Relaxed structures: P-43n Ag3PO4(110) on Pn-3m Cu2O(110)

1 cell of Ag3PO4(110) on 2 of Cu2O(110), with [001] along [1-10]; the film is strained by +0.2% and +0.2% in the plane and −0.3% along its normal. The learned potential PET-MAD placed the film on the substrate, for up to three pairs of terminations. DFT then relaxed up to 6 Å on each side of the interface, with the rest of the substrate held and the rest of the film rigid, and the same atoms of each slab alone.

The interface (36 Ag, 64 Cu, 80 O and 12 P atoms), relaxed in r2SCAN+rVV10:
192
Lattice="0 5.996 0 -8.4796 0 0 0 0 61.44" pbc="T T F"
Cu -6.662 3.002 6.813
Cu -2.422 3.002 6.813
O -6.235 0.005 7.495
O -1.995 0.005 7.495
O -8.43 3.002 7.466
O -4.191 3.002 7.466
Cu -5.117 1.411 7.624
Cu -0.877 1.411 7.624
Cu -5.115 4.595 7.628
Cu -0.875 4.595 7.628
Cu -7.337 0.005 8.942
Cu -3.097 0.005 8.942
Cu -7.556 2.997 9.129
Cu -3.316 2.997 9.129
O -8.429 0.005 10.442
O -4.189 0.005 10.442
Cu -5.24 1.518 10.485
Cu -1 1.518 10.485
O -6.327 3.004 10.509
O -2.087 3.004 10.509
Cu -5.236 4.486 10.48
Cu -0.996 4.486 10.48
Cu -7.42 0 11.964
Cu -3.18 0 11.964
Cu -7.42 2.998 11.964
Cu -3.18 2.998 11.964
O -6.36 0 13.463
O -2.12 0 13.463
Cu -5.3 1.499 13.463
Cu -1.06 1.499 13.463
O -4.24 2.998 13.463
O 0 2.998 13.463
Cu -5.3 4.497 13.463
Cu -1.06 4.497 13.463
Cu -7.42 0 14.962
Cu -3.18 0 14.962
Cu -7.42 2.998 14.962
Cu -3.18 2.998 14.962
O -4.24 0 16.461
O 0 0 16.461
Cu -5.3 1.499 16.461
Cu -1.06 1.499 16.461
O -6.36 2.998 16.461
O -2.12 2.998 16.461
Cu -5.3 4.497 16.461
Cu -1.06 4.497 16.461
Cu -7.42 0 17.96
Cu -3.18 0 17.96
Cu -7.42 2.998 17.96
Cu -3.18 2.998 17.96
O -6.36 0 19.459
O -2.12 0 19.459
Cu -5.3 1.499 19.459
Cu -1.06 1.499 19.459
O -4.24 2.998 19.459
O 0 2.998 19.459
Cu -5.3 4.497 19.459
Cu -1.06 4.497 19.459
Cu -7.42 0 20.958
Cu -3.18 0 20.958
Cu -7.42 2.998 20.958
Cu -3.18 2.998 20.958
O -4.24 0 22.457
O 0 0 22.457
Cu -5.3 1.499 22.457
Cu -1.06 1.499 22.457
O -6.36 2.998 22.457
O -2.12 2.998 22.457
Cu -5.3 4.497 22.457
Cu -1.06 4.497 22.457
Cu -7.42 0 23.956
Cu -3.18 0 23.956
Cu -7.42 2.998 23.956
Cu -3.18 2.998 23.956
Cu -5.251 1.507 25.43
Cu -1.111 1.493 25.44
O -0.071 3.004 25.387
Cu -5.252 4.482 25.43
Cu -1.107 4.516 25.436
O -6.289 5.993 25.387
O -2.182 0.005 25.5
O -4.183 2.995 25.488
Cu -7.426 2.978 26.829
Cu -7.39 5.981 26.845
Cu -3.231 0.008 27.015
Cu -3.132 3.027 26.999
O -0.016 0.018 28.296
Cu -1.043 1.555 28.323
O -6.372 2.986 28.306
Cu -5.356 4.504 28.33
Cu -5.324 1.499 28.371
Cu -1.063 4.503 28.37
O -2.116 3.028 28.522
O -4.292 5.988 28.531
Cu -7.485 5.871 29.815
Cu -3.095 0.308 29.889
Ag -3.74 3.151 30.045
Ag -7.65 2.682 30.07
O -1.667 0.796 30.98
Ag -1.061 4.61 31.04
O -5.602 3.502 31.289
O -6.832 5.746 31.51
O -0.348 2.678 32.003
O -4.362 5.633 31.956
P -5.689 4.843 32.059
P -1.582 1.746 32.213
O -2.856 2.589 32.32
Ag -5.073 1.843 32.927
Ag -2.789 4.865 33.332
O -1.341 0.901 33.477
O -6.026 4.545 33.537
Ag -7.693 0.549 34.083
Ag -7.931 3.472 34.132
O -5.708 1.109 35.029
O -1.502 4.094 35.032
Ag -2.556 1.985 35.253
Ag -4.707 4.994 35.387
P -5.725 2.001 36.3
O -6.988 2.898 36.302
O -4.459 2.892 36.296
P -1.486 4.998 36.301
O -2.749 5.897 36.298
O -0.22 5.891 36.305
Ag -6.783 5.001 37.35
Ag -0.417 2.002 37.356
O -5.722 1.105 37.563
O -1.485 4.1 37.562
Ag -3.605 0.495 38.411
Ag -3.606 3.496 38.41
O -1.485 1.104 39.256
O -5.724 4.104 39.256
Ag -6.78 2.004 39.47
Ag -0.421 5.001 39.465
P -1.485 2.001 40.518
O -2.748 2.898 40.52
O -0.219 2.892 40.514
P -5.726 4.998 40.519
O -6.988 5.897 40.517
O -4.46 5.891 40.523
Ag -4.657 2.002 41.574
Ag -2.543 5.001 41.568
O -1.482 1.105 41.781
O -5.724 4.1 41.78
Ag -7.845 0.495 42.63
Ag -7.846 3.496 42.628
O -5.725 1.104 43.474
O -1.484 4.104 43.474
Ag -2.54 2.004 43.688
Ag -4.661 5.001 43.684
P -5.725 2.001 44.736
O -6.988 2.898 44.738
O -4.459 2.892 44.732
P -1.486 4.998 44.737
O -2.749 5.897 44.735
O -0.22 5.891 44.742
Ag -0.417 2.002 45.792
Ag -6.783 5.001 45.786
O -5.722 1.105 45.999
O -1.485 4.1 45.998
Ag -3.605 0.495 46.848
Ag -3.606 3.496 46.846
O -1.485 1.104 47.693
O -5.724 4.104 47.693
Ag -6.78 2.004 47.907
Ag -0.421 5.001 47.902
P -1.485 2.001 48.954
O -2.748 2.898 48.957
O -0.219 2.892 48.95
P -5.726 4.998 48.956
O -6.988 5.897 48.953
O -4.46 5.891 48.96
Ag -4.813 1.973 49.95
Ag -2.441 4.941 50.016
O -1.489 1.088 50.224
O -5.723 4.115 50.239
Ag -7.983 0.898 51.157
Ag -7.76 3.944 51.182
O -5.97 1.131 51.893
Ag -2.721 1.972 51.864
O -1.349 4.087 51.944
Ag -4.456 5.133 51.989
O -4.442 2.844 52.951
P -5.699 1.971 53.192
P -1.495 4.71 53.385
O -2.776 5.577 53.406
O -6.895 2.916 53.454
O -0.265 5.624 53.64
Ag -0.475 1.765 53.87
Ag -6.433 5.03 53.967
O -5.456 0.987 54.352
O -1.569 3.567 54.41
Ag -3.103 1.534 54.632

The strained slab of P-43n Ag3PO4(110) alone (36 Ag, 48 O and 12 P atoms), relaxed in r2SCAN+rVV10:
96
Lattice="0 5.996 0 -8.4796 0 0 0 0 38.4" pbc="T T F"
Ag -3.134 4.51 7.179
O -1.615 0.542 7.434
O -5.498 3.947 7.479
Ag -6.492 1.99 7.858
Ag -0.513 4.734 7.988
O -0.315 2.599 8.168
O -2.821 2.552 8.444
O -6.927 5.87 8.385
P -1.54 1.688 8.457
P -5.737 4.918 8.65
O -4.472 5.778 8.896
Ag -4.498 2.076 9.831
O -1.372 1.077 9.898
O -6.016 4.074 9.943
Ag -2.731 4.942 9.95
Ag -7.781 0.876 10.639
Ag -8.022 3.832 10.679
O -5.749 1.085 11.59
O -1.527 4.053 11.607
Ag -2.493 1.912 11.814
Ag -4.829 4.937 11.871
P -5.758 1.97 12.875
O -7.021 2.867 12.877
O -4.491 2.861 12.871
P -1.519 4.968 12.876
O -2.781 5.866 12.873
O -0.253 5.86 12.88
Ag -0.45 1.972 13.931
Ag -6.816 4.97 13.925
O -5.755 1.074 14.138
O -1.517 4.069 14.137
Ag -3.638 0.464 14.986
Ag -3.639 3.465 14.985
O -1.518 1.073 15.831
O -5.757 4.073 15.831
Ag -6.813 1.973 16.045
Ag -0.454 4.97 16.04
P -1.518 1.97 17.093
O -2.781 2.867 17.095
O -0.252 2.861 17.089
P -5.759 4.968 17.094
O -7.021 5.866 17.092
O -4.493 5.86 17.099
Ag -4.69 1.972 18.149
Ag -2.576 4.97 18.143
O -1.515 1.074 18.356
O -5.757 4.069 18.355
Ag -7.877 0.464 19.204
Ag -7.879 3.465 19.203
O -5.757 1.073 20.049
O -1.517 4.073 20.049
Ag -2.573 1.973 20.263
Ag -4.694 4.97 20.259
P -5.758 1.97 21.311
O -7.021 2.867 21.313
O -4.491 2.861 21.307
P -1.519 4.968 21.312
O -2.781 5.866 21.31
O -0.253 5.86 21.317
Ag -0.45 1.972 22.367
Ag -6.816 4.97 22.361
O -5.755 1.074 22.574
O -1.517 4.069 22.573
Ag -3.638 0.464 23.423
Ag -3.639 3.465 23.421
O -1.518 1.073 24.268
O -5.757 4.073 24.267
Ag -6.813 1.973 24.482
Ag -0.454 4.97 24.477
P -1.518 1.97 25.529
O -2.781 2.867 25.532
O -0.252 2.861 25.525
P -5.759 4.968 25.53
O -7.021 5.866 25.528
O -4.493 5.86 25.535
Ag -4.846 1.942 26.526
Ag -2.474 4.91 26.591
O -1.522 1.057 26.799
O -5.755 4.084 26.814
Ag -8.016 0.867 27.732
Ag -7.793 3.913 27.757
Ag -2.754 1.941 28.439
O -6.003 1.1 28.468
O -1.382 4.056 28.519
Ag -4.489 5.103 28.564
O -4.474 2.813 29.526
P -5.732 1.94 29.767
O -6.927 2.885 30.029
P -1.528 4.679 29.96
O -2.809 5.545 29.981
O -0.298 5.593 30.215
Ag -0.508 1.734 30.445
Ag -6.466 4.999 30.542
O -5.489 0.956 30.927
O -1.602 3.536 30.985
Ag -3.135 1.503 31.206
